Relaxed point defects in Gd2Si2O7 (P21/c)

Each is one defect in a periodic cell, named by the atoms that it adds and removes. Nearby atoms may have rearranged, and its site needn't be the most stable one. Unless it was free, the lattice is the bulk crystal's, which may come from another functional.

One O vacancy (Gd16O55Si16), relaxed in r2SCAN:
87
Lattice="6.5605 -6.6585 0.0262 6.5605 6.6585 0.0262 15.7995 0 12.0135" pbc="T T T"
O 3.788 1.426 0.356
O 10.339 1.445 0.437
O 5.368 -0.738 0.495
O 11.922 -0.701 0.546
O 7.881 3.249 0.605
O 7.855 -3.411 0.651
Si 8.862 -2.169 1.019
Si 8.875 4.481 1.038
Si 4.78 0.504 1.313
Si 11.341 0.533 1.39
Gd 5.882 -2.565 1.73
Gd 12.438 -2.61 1.678
Gd 8.278 -5.525 1.825
O 7.926 -1.11 1.802
O 7.911 5.518 1.826
O 10.092 -2.713 1.895
Gd 8.257 1.189 1.879
O 10.092 3.944 1.938
O 5.907 1.477 2.001
O 12.472 1.524 2.061
O 3.79 0.078 2.526
O 10.372 0.085 2.608
O 13.984 -3.289 3.485
O 14.045 3.666 3.766
O 11.9 -1.843 3.978
Gd 9.571 -2.079 4.096
O 7.699 0.558 4.126
O 14.239 0.699 4.089
O 11.837 4.892 4.083
O 9.889 -4.422 4.206
Gd 16.069 -2.122 4.197
O 9.853 2.226 4.223
Gd 11.869 -5.914 4.371
Gd 11.917 0.831 4.4
Si 13.01 -2.812 4.688
Si 12.994 4.055 4.948
Si 8.905 1.167 4.999
Si 15.457 1.218 4.999
O 9.921 -0.049 5.423
O 16.413 -0.044 5.44
O 12.406 -4.027 5.539
O 13.982 -1.859 5.635
O 12.39 2.693 5.604
O 14.941 -4.759 6.415
O 14.922 1.903 6.411
O 16.512 -2.585 6.521
O 16.416 4.085 6.469
O 12.456 0.101 6.59
O 18.963 0.072 6.614
Si 19.93 -1.246 6.941
Si 13.431 -1.145 7.029
Si 15.901 2.848 7.349
Si 15.921 -3.814 7.361
Gd 16.99 -0.69 7.683
Gd 16.99 5.951 7.652
O 12.456 -2.2 7.772
O 21.189 -0.672 7.807
O 19.029 -2.191 7.939
O 14.637 -0.592 7.938
Gd 12.845 2.138 7.897
Gd 19.414 2.135 7.88
O 17.052 -4.786 8.046
O 17.058 1.905 8.021
O 14.946 -3.365 8.572
O 14.949 3.279 8.59
O 18.543 -0.022 9.469
O 25.13 -0.043 9.482
O 16.464 -1.472 10.023
O 23.014 -1.454 10.003
Gd 20.644 -1.235 10.07
O 18.879 2.737 10.112
O 21.05 -5.534 10.246
O 18.886 -3.923 10.15
O 21.033 1.1 10.169
Gd 20.676 5.476 10.186
Gd 16.524 2.622 10.37
Gd 23.095 2.613 10.387
Si 17.603 -0.502 10.691
Si 24.156 -0.499 10.693
Si 20.107 -4.48 11.035
Si 20.104 2.155 10.974
O 21.1 3.384 11.432
O 21.101 -3.248 11.465
O 17.011 0.722 11.54
O 25.15 -1.455 11.622
O 18.608 -1.43 11.629
O 23.584 0.724 11.555
